Relaxed structures: R-3c GaF3(01-12) on P63mc ZnO(10-10)

2 cells of GaF3(01-12) on 3 of ZnO(10-10), with [01-1-1] along [0001]; the film is strained by +0.4% and −0.1% in the plane and +0.6% along its normal. The learned potential PET-MAD placed the film on the substrate, for up to three pairs of terminations. DFT then relaxed up to 6 Å on each side of the interface, with the rest of the substrate held and the rest of the film rigid, and the same atoms of each slab alone.

The interface (72 F, 24 Ga, 48 O and 48 Zn atoms), relaxed in r2SCAN+rVV10:
192
Lattice="0 5.2019 0 -9.6961 0 0 0 0 56" pbc="T T F"
O -8.083 3.217 6.574
O -4.851 3.217 6.574
O -1.619 3.217 6.574
Zn -8.087 5.027 6.898
Zn -4.855 5.027 6.898
Zn -1.623 5.027 6.898
Zn -6.467 2.608 7.376
Zn -3.235 2.608 7.376
Zn -0.003 2.608 7.376
O -6.471 0.644 7.503
O -3.239 0.644 7.503
O -0.007 0.644 7.503
O -6.465 3.235 9.332
O -3.233 3.235 9.332
O -0.001 3.235 9.332
Zn -6.465 5.194 9.405
Zn -3.233 5.194 9.405
Zn -0.001 5.194 9.405
Zn -8.081 2.624 10.25
Zn -4.849 2.624 10.25
Zn -1.617 2.624 10.25
O -8.081 0.644 10.281
O -4.849 0.644 10.281
O -1.617 0.644 10.281
Zn -8.08 0.002 12.135
Zn -4.848 0.002 12.135
Zn -1.616 0.002 12.135
O -8.08 3.228 12.135
O -4.848 3.228 12.135
O -1.616 3.228 12.135
O -6.464 0.627 13.068
O -3.232 0.627 13.068
O 0 0.627 13.068
Zn -6.464 2.603 13.068
Zn -3.232 2.603 13.068
Zn 0 2.603 13.068
Zn -6.464 0.002 14.934
Zn -3.232 0.002 14.934
Zn 0 0.002 14.934
O -6.464 3.228 14.934
O -3.232 3.228 14.934
O 0 3.228 14.934
O -8.08 0.627 15.867
O -4.848 0.627 15.867
O -1.616 0.627 15.867
Zn -8.08 2.603 15.867
Zn -4.848 2.603 15.867
Zn -1.616 2.603 15.867
Zn -8.08 0.002 17.733
Zn -4.848 0.002 17.733
Zn -1.616 0.002 17.733
O -8.08 3.228 17.733
O -4.848 3.228 17.733
O -1.616 3.228 17.733
O -6.464 0.627 18.666
O -3.232 0.627 18.666
O 0 0.627 18.666
Zn -6.464 2.603 18.666
Zn -3.232 2.603 18.666
Zn 0 2.603 18.666
Zn -6.464 0.002 20.532
Zn -3.232 0.002 20.532
Zn 0 0.002 20.532
O -6.464 3.228 20.532
O -3.232 3.228 20.532
O 0 3.228 20.532
O -8.08 0.627 21.465
O -4.848 0.627 21.465
O -1.616 0.627 21.465
Zn -8.08 2.603 21.465
Zn -4.848 2.603 21.465
Zn -1.616 2.603 21.465
O -8.146 3.264 23.282
O -4.858 3.275 23.287
O -1.569 3.262 23.333
Zn -8.118 0.026 23.355
Zn -4.867 0.047 23.364
Zn -1.563 0.045 23.375
Zn -6.501 2.594 24.073
O -3.216 0.671 24.214
Zn -3.231 2.629 24.154
O -6.514 0.648 24.293
Zn -9.68 2.62 24.291
O -9.66 0.645 24.433
O -6.594 3.309 25.867
O -3.285 3.322 26
Zn -6.47 0.018 26.225
Zn -3.236 0.082 26.159
O -9.609 3.28 26.19
Zn -0.014 0.032 26.39
Zn -1.661 2.549 26.726
Zn -4.931 2.594 26.664
O -4.871 0.741 26.906
Zn -7.998 2.525 26.924
O -1.654 0.705 27.06
O -8.006 0.688 27.585
F -6.274 3.201 28.236
F -1.885 3.435 28.456
F -9.138 2.399 29.318
F -4.66 4.833 29.438
Ga -8.159 0.734 29.517
F -4.181 2.24 29.454
F -0.047 4.944 29.466
Ga -5.732 3.32 29.96
Ga -0.94 3.371 29.995
Ga -3.338 0.721 30.101
F -6.677 1.708 30.228
F -7.25 4.418 30.219
F -1.791 1.689 30.391
F -2.43 4.408 30.651
F -8.754 0.93 31.574
F -5.131 3.503 31.696
F -0.253 3.484 31.713
F -4.09 0.954 31.765
F -6.662 0.076 32.994
F -1.835 0.089 33.018
F -7.302 2.691 32.977
F -2.457 2.679 32.984
Ga -8.224 1.081 33.368
Ga -3.359 1.092 33.496
Ga -5.794 3.687 33.482
Ga -0.929 3.687 33.473
F -4.889 2.09 33.926
F -0.041 2.09 33.926
F -9.11 4.697 33.924
F -4.262 4.697 33.924
F -7.591 1.274 35.231
F -2.743 1.274 35.231
F -6.42 3.872 35.232
F -1.572 3.872 35.232
F -4.894 0.452 36.532
F -0.046 0.452 36.532
F -9.103 3.049 36.535
F -4.255 3.049 36.535
Ga -8.213 1.448 37.01
Ga -3.365 1.448 37.01
Ga -5.786 4.055 37.003
Ga -0.938 4.055 37.003
F -6.686 2.458 37.476
F -1.838 2.458 37.476
F -7.313 5.053 37.478
F -2.465 5.053 37.478
F -8.844 1.633 38.783
F -3.996 1.633 38.783
F -5.167 4.237 38.783
F -0.319 4.237 38.783
F -6.679 0.81 40.087
F -1.831 0.81 40.087
F -7.318 3.415 40.083
F -2.47 3.415 40.083
Ga -8.21 1.816 40.555
Ga -3.362 1.816 40.555
Ga -5.79 4.411 40.561
Ga -0.941 4.411 40.561
F -9.11 0.219 41.027
F -4.262 0.219 41.027
F -4.889 2.814 41.029
F -0.041 2.814 41.029
F -7.591 1.998 42.334
F -2.743 1.998 42.334
F -6.42 4.596 42.335
F -1.572 4.596 42.335
F -4.894 1.176 43.635
F -0.046 1.176 43.635
F -9.103 3.773 43.639
F -4.255 3.773 43.639
Ga -8.223 2.181 44.147
Ga -3.374 2.181 44.147
Ga -5.793 4.778 44.068
Ga -0.945 4.778 44.068
F -7.306 0.585 44.577
F -2.458 0.585 44.577
F -6.686 3.19 44.581
F -1.838 3.19 44.581
F -5.073 4.932 45.795
F -0.225 4.932 45.795
F -8.817 2.341 45.955
F -3.969 2.341 45.955
F -6.766 1.404 47.209
F -1.917 1.404 47.209
F -7.352 4.127 47.213
F -2.504 4.127 47.213
Ga -5.787 5.071 47.482
Ga -0.94 5.071 47.482
Ga -8.255 2.495 47.818
Ga -3.407 2.495 47.818
F -4.988 3.558 48.146
F -0.14 3.558 48.146
F -9.294 0.905 48.203
F -4.446 0.905 48.203
F -7.602 2.631 49.43
F -2.754 2.631 49.43

The strained slab of R-3c GaF3(01-12) alone (72 F and 24 Ga atoms), relaxed in r2SCAN+rVV10:
96
Lattice="0 5.2019 0 -9.6961 0 0 0 0 34.56" pbc="T T F"
F -6.402 3.267 6.632
F -1.555 3.268 6.632
F -9.015 2.328 7.915
F -4.166 2.328 7.912
F -9.554 4.979 7.86
F -4.708 4.982 7.863
Ga -5.745 3.391 8.243
Ga -0.898 3.392 8.244
Ga -8.213 0.816 8.579
Ga -3.365 0.817 8.58
F -6.651 1.762 8.848
F -1.803 1.764 8.846
F -7.234 4.485 8.856
F -2.386 4.486 8.857
F -5.182 3.543 10.108
F -0.337 3.544 10.109
F -8.928 0.953 10.267
F -4.08 0.954 10.267
F -6.696 0.098 11.487
F -1.847 0.097 11.487
F -7.313 2.694 11.481
F -2.464 2.693 11.48
Ga -5.778 3.701 11.917
Ga -0.93 3.701 11.917
Ga -8.207 1.108 11.992
Ga -3.358 1.108 11.992
F -4.893 2.109 12.424
F -0.045 2.109 12.424
F -9.114 4.716 12.422
F -4.266 4.716 12.422
F -7.595 1.292 13.729
F -2.747 1.292 13.729
F -6.424 3.89 13.73
F -1.576 3.89 13.73
F -4.898 0.471 15.03
F -0.05 0.471 15.03
F -9.107 3.068 15.033
F -4.259 3.068 15.033
Ga -8.218 1.467 15.507
Ga -3.37 1.467 15.507
Ga -5.79 4.074 15.501
Ga -0.942 4.074 15.501
F -6.69 2.477 15.974
F -1.842 2.477 15.974
F -7.317 5.072 15.976
F -2.469 5.072 15.976
F -8.848 1.652 17.281
F -4 1.652 17.281
F -5.171 4.255 17.281
F -0.323 4.255 17.281
F -6.683 0.829 18.585
F -1.835 0.829 18.585
F -7.322 3.434 18.581
F -2.474 3.434 18.581
Ga -8.214 1.835 19.053
Ga -3.366 1.835 19.053
Ga -5.794 4.43 19.059
Ga -0.945 4.43 19.059
F -9.114 0.238 19.525
F -4.266 0.238 19.525
F -4.893 2.833 19.527
F -0.045 2.833 19.527
F -7.595 2.017 20.832
F -2.747 2.017 20.832
F -6.424 4.615 20.833
F -1.576 4.615 20.833
F -4.898 1.195 22.133
F -0.05 1.195 22.133
F -9.107 3.792 22.136
F -4.259 3.792 22.136
Ga -8.227 2.199 22.645
Ga -3.379 2.199 22.645
Ga -5.797 4.796 22.566
Ga -0.949 4.796 22.566
F -7.31 0.603 23.075
F -2.462 0.603 23.075
F -6.691 3.209 23.079
F -1.842 3.209 23.079
F -5.077 4.95 24.293
F -0.23 4.95 24.293
F -8.821 2.36 24.453
F -3.973 2.36 24.453
F -6.77 1.423 25.707
F -1.921 1.423 25.707
F -7.356 4.145 25.711
F -2.508 4.145 25.711
Ga -5.792 5.09 25.98
Ga -0.944 5.09 25.98
Ga -8.259 2.514 26.316
Ga -3.411 2.514 26.316
F -4.992 3.576 26.644
F -0.144 3.576 26.644
F -9.299 0.924 26.7
F -4.45 0.924 26.7
F -7.606 2.649 27.928
F -2.758 2.649 27.928
